Relaxed structures from a DFT study of gaseous MnO2; name: manganese dioxide

They can include metastable forms and fragments. An ion may have rearranged or come apart. Learned potentials proposed many of the starting structures.

The neutral form of MnO2 (1 Mn and 2 O atoms, quartet), relaxed in ωB97X-D3(BJ):
3
pbc="F F F"
Mn 0.187 0.372 0.158
O -1.292 0.114 0.634
O 1.104 -0.486 -0.792

The cation of MnO2 (1 Mn and 2 O atoms, charge +1, triplet), relaxed in ωB97X-D3(BJ):
3
pbc="F F F"
Mn 0.252 0.305 0.276
O -1.235 0.147 0.54
O 0.984 -0.452 -0.816

The anion of MnO2 (1 Mn and 2 O atoms, charge -1, quintet), relaxed in ωB97X-D3(BJ):
3
pbc="F F F"
Mn 0.172 0.384 0.134
O -1.363 0.114 0.694
O 1.191 -0.498 -0.828
